Relaxed structures from a DFT study of these cases:
- an O vacancy with 2 N in place of 2 O beside it near the interface of amorphous HfO2 on amorphous In2O3
- an O vacancy near the interface of amorphous HfO2 on amorphous In2O3

They can include metastable forms and reference structures, such as a clean host or a free molecule. Learned potentials proposed many of the starting structures, and made any amorphous part.

A periodic cell (Hf40In52N2O155, charge +2), relaxed in r2SCAN:
249
Lattice="11 0 0 0 11 0 0 0 26.2338" pbc="T T T"
O 10.882 9.502 0.005
Hf 7.728 8.159 0.196
O 5.856 9.482 0.243
Hf 5.615 5.464 0.319
O 9.535 7.155 0.253
O 10.989 4.598 0.437
In 1.834 5.696 0.515
O 3.926 6.437 0.525
In 9.833 0.25 0.627
O 1.059 0.833 0.587
O 7.724 0.908 0.745
O 2.712 3.687 1.013
O 2.796 9.655 1.133
In 5.719 0.354 1.378
In 0.757 2.917 1.427
In 4.345 8.289 1.377
O 3.767 1.275 1.597
O 6.521 7.21 1.638
O 8.687 9.368 1.637
O 9.899 2.008 1.905
In 10.743 8.319 1.876
In 7.909 2.867 2.028
O 5.59 4.608 2.11
O 1.502 7.188 2.068
In 2.115 0.141 2.457
O 6.088 2.018 2.644
In 4.191 3.069 2.694
O 0.974 4.709 2.961
O 0.222 10.136 3.078
O 8.184 4.683 3.2
O 5.619 10.152 3.196
O 1.339 1.935 3.316
In 7.493 9.191 3.28
O 4.307 7.423 3.376
In 6.303 6.034 3.47
In 10.132 5.34 3.619
O 9.972 7.437 3.692
In 2.367 6.397 3.761
In 10.269 1.441 3.939
O 8.238 1.966 4.067
O 3.496 4.504 4.181
O 7.083 7.635 4.5
O 2.708 10.527 4.486
In 6.344 0.927 4.56
O 4.355 1.996 4.649
In 1.572 3.569 4.683
In 4.271 9.008 4.812
O 10.392 3.424 4.908
O 7.92 10.401 4.92
In 0.826 9.57 5.046
O 2.269 8.007 5.235
In 8.163 3.711 5.292
O 6.333 5.064 5.424
O 1.306 5.562 5.61
In 8.898 7.552 5.567
O 10.723 0.446 5.692
In 4.77 3.698 5.834
O 9.217 5.533 5.755
In 3.247 0.832 6.107
O 5.139 10.642 6.097
O 6.708 2.435 6.193
O 1.884 2.507 6.438
O 10.372 8.832 6.466
O 4.624 7.867 6.632
In 9.016 10.526 6.641
In 2.644 6.703 6.95
In 10.784 4.871 6.967
In 6.015 6.301 7.217
O 7.634 7.835 7.204
O 4.152 5.158 7.302
In 0.348 1.563 7.513
O 4.249 2.289 7.484
O 1.884 10.814 7.526
O 9.882 3.121 7.759
In 5.779 9.308 7.798
In 6.099 1.414 7.881
O 7.432 10.76 8.05
O 1.514 4.883 8.211
O 10.147 0.064 8.387
O 1.56 7.601 8.47
In 3.026 3.58 8.581
In 0.355 9.264 8.553
O 7.231 5.108 8.669
O 9.928 5.882 8.755
O 4.726 10.871 8.904
In 8.239 7.166 9.145
O 5.99 7.641 9.089
O 1.56 2.06 9.365
In 2.707 0.215 9.465
In 9.002 3.946 9.487
O 6.581 2.226 9.731
O 9.543 8.815 9.667
In 0.865 6.037 9.779
In 8.647 10.803 9.959
In 6.046 4.311 10.22
O 4.066 3.978 10.296
O 1.328 9.975 10.378
O 9.384 1.823 10.586
In 5.535 0.662 10.767
O 6.701 9.941 10.819
In 0.39 2.487 11.036
O 10.492 4.349 10.968
In 5.698 7.982 11.136
O 3.611 7.514 11.169
O 3.55 0.818 11.319
O 7.954 7.276 11.278
O 7.855 4.217 11.358
O 1.854 5.011 11.437
O 0.445 7.294 11.4
O 5.77 5.869 11.691
In 9.677 8.344 11.844
In 2.03 8.662 11.828
In 3.736 5.504 12.001
O 8.957 10.338 12.067
In 8.11 2.405 12.315
O 6.461 1.171 12.539
In 0.175 5.506 12.621
In 7.626 5.835 12.832
In 3.377 2.087 12.91
O 1.261 2.36 12.928
O 4.452 3.764 13.16
O 5.796 8.636 13.172
In 7.069 10.245 13.185
O 9.589 6.735 13.448
O 0.128 9.099 13.381
O 3.103 9.052 13.551
N 9.442 1.879 13.842
In 10.071 10.885 13.79
O 7.187 3.625 14.121
O 3.9 6.17 14.191
N 0.837 4.844 14.493
O 3.661 0.937 14.581
O 6.592 6.13 14.626
O 8.723 9.352 14.645
Hf 0.182 2.724 14.701
Hf 4.54 8.131 14.736
In 2.18 10.343 14.838
Hf 5.382 4.358 14.853
O 6.927 0.397 15.115
O 0.564 0.546 15.185
Hf 10.355 7.949 15.167
Hf 7.987 2.308 15.533
O 0.344 5.836 15.513
O 9.652 3.711 15.609
O 1.238 8.471 15.639
Hf 2.476 5.621 15.698
O 3.437 3.87 15.831
O 6.217 8.561 15.83
O 3.814 9.766 16.091
Hf 4.922 0.66 16.185
O 5.881 2.656 16.199
O 9.029 6.638 16.251
O 9.183 0.854 16.477
Hf 7.025 6.901 16.544
O 3.505 7.236 16.468
Hf 8.034 10.117 16.497
O 0.886 2.521 16.62
O 5.638 5.344 16.761
O 10.029 9.315 16.821
Hf 9.441 4.846 17.22
Hf 0.1 0.81 17.417
O 8.075 3.301 17.407
Hf 2.286 8.532 17.418
O 6.242 10.777 17.483
O 3.664 1.197 17.621
O 1.969 5.114 17.56
Hf 2.589 3.136 17.717
O 7.802 8.425 17.797
O 1.514 10.417 17.778
Hf 6.287 3.997 18.037
O 0.665 7.499 18.179
O 7.643 5.646 18.263
O 4.418 3.47 18.551
O 10.656 4.504 18.734
Hf 9.914 8.642 18.796
O 8.5 10.441 18.759
O 1.485 1.675 18.937
O 10.066 1.608 19.018
Hf 6.577 9.704 19.129
O 3.13 9.053 19.227
Hf 2.931 0.165 19.385
Hf 1.241 5.849 19.44
O 5.836 7.862 19.357
O 2.134 3.864 19.707
O 3.188 6.251 19.698
O 9.084 7.216 19.894
O 4.949 10.704 19.921
Hf 0.22 2.966 20.137
O 6.147 4.484 20.099
Hf 7.163 6.425 20.221
O 10.517 9.917 20.211
Hf 8.935 0.629 20.413
Hf 4.1 3.705 20.538
Hf 4.056 7.706 20.548
O 7.196 1.818 20.573
O 0.541 7.426 20.704
O 3.693 1.718 20.751
O 7.212 10.259 21.032
O 0.276 4.916 21.197
O 1.934 10.782 21.199
O 9.568 2.51 21.335
O 8.436 5.154 21.293
Hf 5.618 0.798 21.534
O 5.511 6.677 21.517
Hf 0.861 9.123 21.734
Hf 7.455 3.505 21.83
Hf 9.911 6.55 21.852
O 1.073 2.474 21.999
O 3.197 4.722 22.017
O 7.824 7.614 21.986
O 2.809 8.101 22.069
O 5.37 2.863 22.156
O 9.338 0.137 22.351
O 10.031 8.547 22.639
O 4.254 10.947 22.728
Hf 2.458 1.075 22.836
Hf 8.062 9.574 22.876
Hf 1.321 4.446 23.045
O 6.47 4.787 23.205
O 0.649 6.455 23.242
Hf 10.228 1.797 23.286
Hf 6.519 6.809 23.383
O 6.789 0.337 23.499
O 8.212 2.785 23.514
Hf 4.453 4.401 23.63
O 6.175 8.842 23.624
O 0.804 0.602 23.824
O 2.98 2.828 23.832
O 1.179 9.049 23.817
O 9.202 6.299 23.89
O 10.754 3.661 24.027
O 4.585 6.436 23.971
Hf 2.651 7.322 24.009
O 2.505 5.237 24.537
Hf 5.039 10.312 24.523
Hf 10.492 7.886 24.679
O 8.597 9.026 24.787
O 3.135 0.422 24.872
O 3.554 8.909 24.929
O 9.351 1.123 25.019
Hf 7.43 1.784 25.096
In 9.411 4.78 25.341
O 6.913 6.563 25.42
O 4.985 3.869 25.52
O 5.485 1.131 25.574
O 1.31 7.416 25.615
Hf 1.799 10.068 25.575
In 3.531 2.238 25.883
O 7.827 3.64 26.201

A periodic cell (Hf40In52N2O155, charge +3, net moment 1 μB), relaxed in r2SCAN:
249
Lattice="11 0 0 0 11 0 0 0 26.2338" pbc="T T T"
O 10.873 9.526 0.001
O 9.524 7.172 0.244
Hf 7.711 8.183 0.187
O 5.845 9.496 0.248
Hf 5.669 5.449 0.324
O 10.994 4.618 0.442
In 1.851 5.707 0.468
O 3.963 6.423 0.497
In 9.818 0.27 0.644
O 1.04 0.852 0.602
O 7.707 0.946 0.757
O 2.7 3.705 1.016
O 2.783 9.67 1.131
In 4.319 8.284 1.34
In 5.701 0.363 1.388
In 0.743 2.935 1.438
O 3.749 1.29 1.599
O 6.543 7.2 1.638
O 8.673 9.384 1.636
O 9.882 2.032 1.932
In 10.729 8.308 1.857
In 7.886 2.876 2.045
O 1.498 7.175 2.041
O 5.586 4.596 2.12
In 2.099 0.149 2.461
O 6.07 2.014 2.676
In 4.176 3.07 2.703
O 0.942 4.705 3.001
O 0.202 10.13 3.055
O 8.163 4.685 3.227
O 5.596 10.149 3.2
O 1.315 1.935 3.334
In 7.47 9.18 3.27
O 4.289 7.412 3.351
In 6.255 6.043 3.476
In 10.105 5.346 3.646
In 2.344 6.373 3.739
O 9.976 7.447 3.715
In 10.249 1.457 3.962
O 8.219 1.968 4.098
O 3.475 4.495 4.187
O 7.056 7.634 4.505
O 2.668 10.506 4.496
In 6.317 0.911 4.572
O 4.308 1.975 4.668
In 1.566 3.55 4.702
In 4.236 8.992 4.79
O 7.894 10.389 4.916
O 10.378 3.425 4.974
In 0.775 9.524 5.002
O 2.226 7.973 5.208
In 8.102 3.719 5.297
O 6.276 5.055 5.427
In 8.856 7.546 5.581
O 10.712 0.432 5.703
O 1.29 5.52 5.661
O 9.174 5.528 5.785
In 4.733 3.668 5.85
In 3.215 0.799 6.12
O 5.105 10.614 6.096
O 6.661 2.423 6.21
O 1.861 2.495 6.481
O 10.338 8.822 6.462
O 4.569 7.834 6.612
In 8.997 10.529 6.628
In 10.742 4.769 6.941
In 2.606 6.689 6.938
In 5.937 6.266 7.221
O 7.568 7.829 7.217
O 4.069 5.113 7.314
In 0.333 1.516 7.542
O 4.214 2.259 7.52
O 1.863 10.77 7.555
O 9.851 3.049 7.804
In 5.754 9.282 7.771
In 6.066 1.395 7.902
O 7.417 10.757 8.039
O 1.39 4.806 8.313
O 10.128 0.008 8.414
O 1.477 7.521 8.46
In 0.366 9.242 8.52
In 2.944 3.534 8.564
O 7.129 5.074 8.65
O 9.796 5.787 8.768
O 4.716 10.82 8.909
In 8.143 7.11 9.13
O 5.876 7.616 9.08
O 1.538 1.979 9.399
In 2.704 0.146 9.499
In 9.039 3.884 9.547
In 0.645 6.034 9.746
O 9.598 8.684 9.664
O 6.445 2.236 9.773
In 8.631 10.703 9.935
In 5.958 4.282 10.195
O 3.877 4.129 10.328
O 1.357 9.84 10.39
O 9.316 1.806 10.585
O 6.739 9.874 10.749
In 5.558 0.567 10.786
O 10.79 4.323 11.035
In 0.336 2.281 11.085
In 5.663 7.951 11.12
O 7.9 7.241 11.227
O 3.518 7.355 11.249
O 3.59 0.802 11.303
O 7.884 4.21 11.317
O 5.756 5.835 11.646
O 0.538 7.005 11.552
In 9.672 8.237 11.797
In 1.991 8.585 11.932
O 9 10.254 12.01
In 3.76 5.431 12.068
In 8.056 2.409 12.319
O 6.508 1.073 12.546
O 2.13 3.914 12.603
In 7.531 5.803 12.822
O 1.073 1.485 12.865
In 3.366 2.072 12.873
In 10.903 5.543 12.984
O 4.665 3.669 13.113
O 5.812 8.662 13.12
O 0.163 9.007 13.295
In 7.176 10.203 13.256
O 9.351 6.788 13.437
N 1.238 4.03 13.583
O 3.155 9.059 13.577
In 10.248 10.902 13.562
N 9.386 1.829 13.838
O 7.268 3.741 14.117
O 3.885 6.137 14.139
O 3.667 1.046 14.613
O 6.488 6.221 14.601
Hf 0.201 2.467 14.676
Hf 4.62 8.133 14.727
O 8.827 9.462 14.658
O 0.699 6.429 14.815
In 2.284 10.449 14.823
Hf 5.358 4.388 14.861
O 6.949 0.457 15.137
O 0.509 0.446 15.245
Hf 10.489 8.101 15.21
Hf 7.99 2.306 15.477
O 9.923 3.841 15.511
Hf 2.421 5.748 15.63
O 1.276 8.819 15.737
O 3.399 3.959 15.775
O 6.303 8.604 15.786
O 3.92 9.807 16.077
Hf 4.951 0.696 16.213
O 5.881 2.717 16.167
O 9.181 6.647 16.231
O 3.458 7.261 16.397
O 9.188 0.961 16.513
Hf 7.141 6.941 16.505
Hf 8.091 10.192 16.521
O 0.931 2.441 16.596
O 5.684 5.426 16.758
O 10.076 9.46 16.911
Hf 9.476 4.829 17.195
O 8.098 3.368 17.283
O 1.733 5.138 17.399
Hf 0.096 0.785 17.471
Hf 2.327 8.609 17.458
O 6.283 10.833 17.492
O 3.675 1.263 17.616
Hf 2.567 3.193 17.667
O 7.846 8.462 17.769
O 1.56 10.464 17.9
Hf 6.303 4.05 18.002
O 0.681 7.564 18.112
O 7.689 5.682 18.234
O 4.407 3.57 18.491
O 10.611 4.524 18.759
Hf 9.953 8.691 18.846
O 8.509 10.479 18.791
O 1.496 1.746 18.949
O 10.07 1.65 19.041
Hf 6.591 9.758 19.144
O 3.228 9.138 19.227
Hf 2.958 0.243 19.406
Hf 1.2 5.902 19.388
O 5.856 7.917 19.358
O 3.135 6.376 19.534
O 2.139 3.964 19.631
O 9.063 7.274 19.9
O 4.995 10.816 19.909
Hf 0.23 3.009 20.14
O 6.164 4.512 20.056
Hf 7.167 6.46 20.2
O 10.523 9.997 20.24
Hf 8.943 0.679 20.444
Hf 4.113 3.751 20.499
Hf 4.051 7.726 20.516
O 7.213 1.873 20.588
O 0.496 7.511 20.622
O 3.692 1.791 20.751
O 7.217 10.312 21.051
O 0.287 4.981 21.172
O 1.944 10.829 21.206
O 8.439 5.201 21.287
O 9.581 2.56 21.356
Hf 5.636 0.86 21.549
O 5.499 6.68 21.473
Hf 0.865 9.172 21.732
Hf 7.466 3.557 21.844
Hf 9.904 6.6 21.845
O 1.091 2.535 21.99
O 3.202 4.772 21.965
O 7.807 7.654 21.989
O 2.792 8.137 22.024
O 5.38 2.926 22.141
O 9.331 0.19 22.384
O 10.025 8.593 22.631
O 4.257 0.007 22.729
Hf 2.456 1.126 22.84
Hf 8.059 9.616 22.885
Hf 1.321 4.498 23.014
O 6.47 4.841 23.205
O 0.676 6.527 23.183
Hf 10.225 1.853 23.311
Hf 6.479 6.863 23.36
O 6.788 0.393 23.518
O 8.209 2.844 23.537
Hf 4.448 4.447 23.602
O 6.163 8.898 23.615
O 0.801 0.664 23.832
O 2.993 2.876 23.816
O 1.177 9.105 23.809
O 9.242 6.336 23.888
O 4.55 6.494 23.902
O 10.761 3.728 24.015
Hf 2.636 7.371 23.979
O 2.501 5.28 24.509
Hf 5.027 10.357 24.523
Hf 10.487 7.931 24.671
O 8.593 9.065 24.792
O 3.125 0.467 24.876
O 3.544 8.949 24.922
O 9.349 1.194 25.05
Hf 7.419 1.83 25.108
In 9.411 4.828 25.357
O 6.894 6.605 25.391
O 4.986 3.901 25.492
O 5.476 1.162 25.593
O 1.301 7.438 25.594
Hf 1.788 10.11 25.578
In 3.535 2.28 25.879
O 7.789 3.714 26.227

A periodic cell (Hf40In52N2O155, charge +3, net moment 1 μB), relaxed in r2SCAN:
249
Lattice="11 0 0 0 11 0 0 0 26.2338" pbc="T T T"
O 7.775 3.728 0.01
O 9.539 7.147 0.243
Hf 7.714 8.139 0.192
Hf 5.749 5.39 0.33
O 5.835 9.441 0.279
In 1.879 5.667 0.438
O 0.007 4.593 0.454
O 4.014 6.352 0.47
In 9.814 0.246 0.647
O 1.034 0.841 0.601
O 7.71 0.931 0.756
O 2.708 3.677 1.014
O 2.761 9.67 1.111
In 4.242 8.236 1.268
In 5.707 0.324 1.399
In 0.751 2.909 1.438
O 3.758 1.266 1.604
O 6.635 7.077 1.617
O 8.683 9.364 1.631
In 10.761 8.274 1.842
O 9.887 2.01 1.942
O 1.561 7.165 2.003
In 7.891 2.853 2.06
O 5.606 4.548 2.135
In 2.101 0.136 2.46
O 6.083 1.976 2.686
In 4.188 3.04 2.713
O 0.974 4.715 3.024
O 0.22 10.099 3.049
O 5.633 10.146 3.238
O 1.329 1.927 3.339
O 8.181 4.656 3.253
O 4.32 7.41 3.305
In 7.507 9.174 3.281
In 6.289 6.013 3.472
In 10.121 5.321 3.662
In 2.382 6.351 3.713
O 10.017 7.425 3.718
In 10.265 1.447 3.974
O 8.234 1.946 4.116
O 3.492 4.482 4.196
O 7.084 7.614 4.497
O 2.687 10.484 4.496
In 6.337 0.894 4.582
O 4.316 1.963 4.678
In 1.58 3.542 4.721
In 4.271 8.982 4.759
O 7.922 10.363 4.94
O 10.396 3.416 4.964
In 0.792 9.495 4.993
O 2.25 7.94 5.179
In 8.131 3.696 5.325
O 6.29 5.043 5.439
In 8.878 7.527 5.584
O 10.74 0.412 5.708
O 1.315 5.482 5.731
O 9.197 5.511 5.815
In 4.747 3.657 5.86
In 3.226 0.779 6.125
O 5.129 10.609 6.111
O 6.671 2.412 6.216
O 1.871 2.474 6.495
O 10.368 8.797 6.465
O 4.589 7.828 6.596
In 9.03 10.507 6.642
In 2.633 6.703 6.927
In 10.759 4.76 6.989
In 5.948 6.253 7.223
O 7.592 7.801 7.225
O 4.061 5.106 7.326
O 4.23 2.247 7.527
In 0.349 1.497 7.56
O 1.892 10.74 7.566
O 9.816 3.01 7.759
In 5.778 9.267 7.767
In 6.078 1.363 7.893
O 7.446 10.733 8.057
O 1.311 4.676 8.447
O 10.158 10.979 8.426
O 1.449 7.435 8.458
In 0.399 9.203 8.528
In 2.958 3.519 8.567
O 7.12 5.046 8.646
O 9.785 5.715 8.842
O 4.752 10.808 8.92
In 8.158 7.085 9.147
O 5.889 7.605 9.08
O 1.552 1.943 9.416
In 2.731 0.123 9.511
In 8.952 3.809 9.492
O 6.506 2.236 9.746
O 9.626 8.652 9.671
In 0.632 5.99 9.829
In 8.663 10.677 9.944
In 5.954 4.266 10.208
O 3.888 4.098 10.338
O 1.397 9.796 10.383
O 9.365 1.83 10.579
In 5.598 0.588 10.787
O 6.748 9.865 10.796
In 0.38 2.335 11.1
In 5.66 7.939 11.123
O 3.536 7.348 11.242
O 7.908 7.258 11.234
O 3.629 0.788 11.303
O 7.891 4.214 11.301
O 10.808 4.345 11.252
O 0.554 6.982 11.619
O 5.771 5.822 11.65
In 9.711 8.219 11.815
In 1.999 8.554 11.947
O 9.04 10.253 12.004
In 3.778 5.43 12.077
In 8.115 2.432 12.321
O 6.588 1.07 12.533
O 2.192 4.023 12.637
In 7.555 5.818 12.811
O 1.153 1.58 12.879
In 3.367 2.066 12.864
O 4.7 3.613 13.116
In 10.905 5.476 13.12
O 5.826 8.598 13.14
In 7.175 10.154 13.196
O 0.18 9.053 13.306
O 9.36 6.799 13.448
O 3.166 9.033 13.584
In 10.218 10.915 13.611
N 1.556 4.155 13.822
N 9.437 1.872 13.865
O 7.28 3.674 14.104
O 3.964 6.091 14.152
O 3.675 1.013 14.599
O 6.574 6.144 14.63
O 8.816 9.461 14.647
Hf 0.287 2.518 14.653
O 0.727 6.531 14.766
Hf 4.606 8.106 14.756
In 2.28 10.433 14.808
Hf 5.383 4.356 14.857
O 6.901 0.378 15.116
O 0.525 0.461 15.242
Hf 10.489 8.13 15.207
O 10.219 4.121 15.312
Hf 7.915 2.187 15.424
Hf 2.399 5.655 15.54
O 3.455 3.901 15.802
O 6.294 8.55 15.816
O 1.263 8.857 15.756
O 3.909 9.776 16.089
Hf 4.924 0.651 16.218
O 5.895 2.658 16.183
O 9.211 6.677 16.234
O 3.404 7.221 16.339
O 9.143 0.93 16.5
Hf 7.156 6.894 16.52
Hf 8.066 10.143 16.526
O 0.899 2.444 16.606
O 5.695 5.382 16.772
O 10.068 9.482 16.915
O 8.176 3.431 17.072
Hf 9.591 4.841 17.074
O 1.703 5.104 17.335
Hf 0.081 0.752 17.449
Hf 2.32 8.56 17.447
O 6.274 10.805 17.494
O 3.65 1.234 17.61
Hf 2.583 3.175 17.66
O 7.863 8.433 17.778
O 1.528 10.425 17.93
Hf 6.362 4.004 17.976
O 0.649 7.529 18.077
O 7.723 5.642 18.226
O 4.444 3.538 18.477
O 10.607 4.499 18.728
Hf 9.952 8.671 18.842
O 8.493 10.46 18.796
O 1.489 1.727 18.942
O 10.056 1.627 19.024
O 3.241 9.124 19.201
Hf 6.584 9.736 19.153
O 5.861 7.89 19.34
Hf 2.942 0.216 19.398
Hf 1.185 5.877 19.351
O 3.11 6.394 19.458
O 2.154 3.956 19.601
O 9.063 7.258 19.904
O 4.991 10.797 19.91
O 6.199 4.468 20.035
Hf 0.225 2.99 20.114
Hf 7.179 6.424 20.175
O 10.509 9.979 20.247
Hf 8.949 0.651 20.443
Hf 4.136 3.717 20.48
Hf 4.046 7.699 20.482
O 7.218 1.849 20.581
O 0.493 7.497 20.589
O 3.69 1.769 20.749
O 0.29 4.959 21.144
O 7.212 10.292 21.061
O 1.94 10.807 21.202
O 9.586 2.536 21.349
O 8.447 5.181 21.287
O 5.495 6.641 21.432
Hf 5.64 0.837 21.545
Hf 0.864 9.147 21.718
Hf 7.473 3.537 21.837
Hf 9.91 6.579 21.833
O 3.213 4.745 21.936
O 1.093 2.515 21.973
O 7.805 7.633 21.991
O 2.796 8.125 21.997
O 5.39 2.904 22.13
O 9.331 0.172 22.392
O 10.028 8.569 22.624
O 4.261 10.988 22.731
Hf 2.461 1.112 22.827
Hf 8.064 9.591 22.888
Hf 1.331 4.477 22.984
O 0.707 6.514 23.137
O 6.467 4.828 23.189
Hf 10.229 1.838 23.307
Hf 6.451 6.852 23.331
O 6.793 0.381 23.531
O 8.215 2.834 23.541
Hf 4.448 4.431 23.59
O 6.159 8.887 23.61
O 0.809 0.652 23.837
O 3.002 2.858 23.801
O 1.18 9.09 23.799
O 9.289 6.308 23.888
O 4.527 6.486 23.85
O 10.777 3.713 24.006
Hf 2.627 7.353 23.953
O 2.507 5.255 24.489
Hf 5.026 10.337 24.523
Hf 10.489 7.911 24.664
O 8.597 9.037 24.792
O 3.133 0.459 24.87
O 3.537 8.928 24.931
O 9.354 1.19 25.057
Hf 7.418 1.81 25.105
In 9.43 4.805 25.358
O 6.891 6.593 25.352
O 5.009 3.867 25.472
O 5.483 1.124 25.608
O 1.296 7.392 25.574
Hf 1.776 10.12 25.553
In 3.555 2.264 25.875
O 10.878 9.507 26.229

A periodic cell (Hf40In52N2O155, charge +1, net moment 1 μB), relaxed in r2SCAN:
249
Lattice="11 0 0 0 11 0 0 0 26.2338" pbc="T T T"
O 9.526 7.164 0.23
Hf 7.715 8.178 0.179
O 5.855 9.495 0.224
Hf 5.646 5.47 0.317
O 0.004 4.612 0.422
In 1.85 5.712 0.472
O 3.951 6.45 0.491
In 9.832 0.268 0.637
O 1.049 0.844 0.591
O 7.718 0.932 0.743
O 2.705 3.706 1.003
O 2.796 9.663 1.121
In 5.71 0.362 1.378
In 0.749 2.94 1.442
In 4.348 8.296 1.378
O 3.752 1.286 1.587
O 6.528 7.2 1.621
O 8.674 9.374 1.623
O 9.888 2.029 1.918
In 10.727 8.307 1.862
In 7.893 2.879 2.041
O 1.494 7.173 2.043
O 5.58 4.602 2.103
In 2.105 0.143 2.459
O 6.074 2.014 2.658
In 4.179 3.066 2.701
O 0.942 4.7 2.988
O 0.203 10.132 3.046
O 8.161 4.689 3.213
O 5.593 10.126 3.161
O 1.319 1.932 3.324
In 7.482 9.188 3.273
O 4.291 7.401 3.362
In 6.268 6.032 3.476
In 10.106 5.345 3.652
In 2.34 6.372 3.748
O 9.961 7.447 3.702
In 10.247 1.453 3.958
O 8.217 1.974 4.08
O 3.473 4.488 4.178
O 7.059 7.634 4.494
O 2.67 10.508 4.489
In 6.316 0.913 4.574
O 4.317 1.969 4.656
In 1.563 3.548 4.703
In 4.232 8.981 4.807
O 10.376 3.423 4.948
O 7.895 10.406 4.907
In 0.775 9.538 5.013
O 2.221 7.975 5.21
In 8.114 3.71 5.31
O 6.285 5.051 5.425
O 1.284 5.521 5.65
In 8.851 7.547 5.59
O 10.71 0.435 5.702
In 4.74 3.665 5.845
O 9.183 5.529 5.768
In 3.222 0.794 6.13
O 5.104 10.599 6.083
O 6.673 2.414 6.21
O 1.863 2.494 6.478
O 10.332 8.823 6.461
O 4.561 7.832 6.627
In 8.992 10.53 6.636
In 2.6 6.689 6.95
In 10.742 4.791 6.956
In 5.932 6.262 7.237
O 7.558 7.826 7.22
O 4.065 5.11 7.3
O 4.23 2.26 7.503
In 0.332 1.526 7.558
O 1.864 10.78 7.565
O 9.84 3.06 7.779
In 5.744 9.287 7.792
In 6.081 1.405 7.923
O 7.415 10.752 8.05
O 1.398 4.823 8.316
O 10.125 0.013 8.416
In 2.95 3.535 8.549
O 1.471 7.527 8.467
In 0.364 9.25 8.535
O 7.131 5.075 8.659
O 9.796 5.803 8.751
O 4.715 10.837 8.92
In 8.139 7.119 9.143
O 5.87 7.616 9.094
O 1.548 2.001 9.4
In 2.7 0.16 9.524
In 9.043 3.883 9.55
O 9.593 8.689 9.678
O 6.474 2.23 9.792
In 0.636 6.045 9.763
In 8.636 10.725 9.954
In 5.973 4.28 10.218
O 3.904 4.096 10.303
O 1.365 9.832 10.399
O 9.376 1.835 10.597
In 5.549 0.583 10.816
O 6.724 9.878 10.783
O 10.742 4.379 11.01
In 0.418 2.401 11.126
In 5.638 7.929 11.139
O 7.879 7.246 11.239
O 3.581 0.812 11.334
O 7.882 4.217 11.334
O 3.506 7.316 11.253
O 0.526 7.001 11.584
O 5.729 5.817 11.68
In 9.669 8.226 11.813
In 1.987 8.557 11.927
O 9.01 10.258 12.017
In 3.712 5.36 12.062
In 8.095 2.408 12.308
O 2.102 3.909 12.492
O 6.548 1.079 12.554
In 7.522 5.804 12.842
O 1.056 1.486 12.89
In 3.309 2.124 12.884
In 10.913 5.491 13.023
O 4.71 3.619 13.136
O 5.798 8.655 13.136
In 7.175 10.192 13.236
O 0.148 9.029 13.306
O 9.35 6.773 13.436
In 10.267 10.947 13.547
O 3.139 9.015 13.585
N 1.34 4.137 13.742
N 9.391 1.859 13.858
O 3.88 6.073 14.124
O 7.286 3.783 14.162
O 3.682 1.026 14.59
O 6.447 6.253 14.613
Hf 0.228 2.544 14.662
Hf 4.601 8.07 14.722
O 8.791 9.469 14.662
In 2.28 10.455 14.784
Hf 5.353 4.38 14.861
O 0.63 6.473 14.878
O 6.94 0.461 15.146
O 0.518 0.477 15.245
Hf 10.469 8.121 15.2
Hf 7.996 2.317 15.479
O 9.925 3.863 15.537
Hf 2.352 5.62 15.51
O 1.239 8.878 15.73
O 3.457 3.901 15.824
O 6.245 8.591 15.825
O 3.88 9.789 16.093
Hf 4.949 0.681 16.192
O 5.898 2.702 16.19
O 9.144 6.66 16.238
O 3.368 7.204 16.308
O 9.176 0.962 16.528
Hf 7.114 6.946 16.518
Hf 8.085 10.205 16.516
O 0.95 2.452 16.593
O 5.683 5.42 16.779
O 10.064 9.48 16.916
Hf 9.473 4.853 17.197
O 8.111 3.376 17.296
Hf 0.107 0.783 17.434
O 1.728 5.113 17.361
Hf 2.333 8.59 17.386
O 6.269 10.824 17.497
O 3.676 1.236 17.612
Hf 2.588 3.189 17.651
O 7.847 8.47 17.774
O 1.53 10.441 17.925
Hf 6.308 4.037 18
O 0.671 7.551 18.092
O 7.683 5.681 18.252
O 4.426 3.529 18.51
O 10.613 4.524 18.76
Hf 9.962 8.689 18.831
O 8.499 10.484 18.796
O 1.505 1.736 18.945
O 10.08 1.638 19.033
Hf 6.593 9.745 19.133
O 3.227 9.111 19.184
Hf 1.208 5.895 19.349
O 5.858 7.898 19.34
Hf 2.949 0.22 19.375
O 3.147 6.351 19.525
O 2.146 3.96 19.621
O 9.068 7.271 19.896
O 4.984 10.783 19.916
Hf 0.24 3.002 20.119
O 6.166 4.504 20.069
Hf 7.169 6.452 20.196
O 10.512 9.985 20.249
Hf 8.952 0.672 20.431
Hf 4.114 3.731 20.497
Hf 4.047 7.724 20.487
O 7.213 1.862 20.58
O 0.507 7.503 20.607
O 3.693 1.773 20.753
O 7.212 10.3 21.05
O 0.297 4.978 21.163
O 1.949 10.812 21.198
O 9.587 2.555 21.343
O 8.448 5.192 21.281
Hf 5.635 0.842 21.537
O 5.497 6.691 21.469
Hf 0.869 9.161 21.72
Hf 7.468 3.548 21.828
Hf 9.914 6.591 21.826
O 1.099 2.531 21.977
O 3.209 4.766 21.962
O 7.813 7.647 21.984
O 2.8 8.127 22.012
O 5.384 2.91 22.142
O 9.33 0.186 22.379
O 10.03 8.584 22.623
O 4.262 10.997 22.726
Hf 2.464 1.116 22.823
Hf 8.062 9.61 22.874
Hf 1.326 4.494 22.999
O 6.472 4.836 23.187
O 0.684 6.525 23.172
Hf 10.231 1.848 23.295
Hf 6.482 6.858 23.35
O 6.795 0.379 23.516
O 8.21 2.832 23.522
Hf 4.453 4.437 23.596
O 6.166 8.889 23.608
O 0.806 0.66 23.813
O 3 2.866 23.808
O 1.181 9.099 23.799
O 9.252 6.328 23.875
O 4.557 6.483 23.907
O 10.764 3.724 23.998
Hf 2.642 7.363 23.969
O 2.504 5.274 24.499
Hf 5.035 10.35 24.521
Hf 10.491 7.925 24.66
O 8.596 9.056 24.782
O 3.129 0.46 24.869
O 3.547 8.947 24.9
O 9.362 1.187 25.038
Hf 7.43 1.822 25.101
In 9.415 4.823 25.346
O 6.901 6.594 25.382
O 4.986 3.905 25.487
O 5.482 1.164 25.583
O 1.306 7.434 25.582
Hf 1.798 10.098 25.574
In 3.536 2.275 25.873
O 7.81 3.692 26.21
O 10.878 9.518 26.223
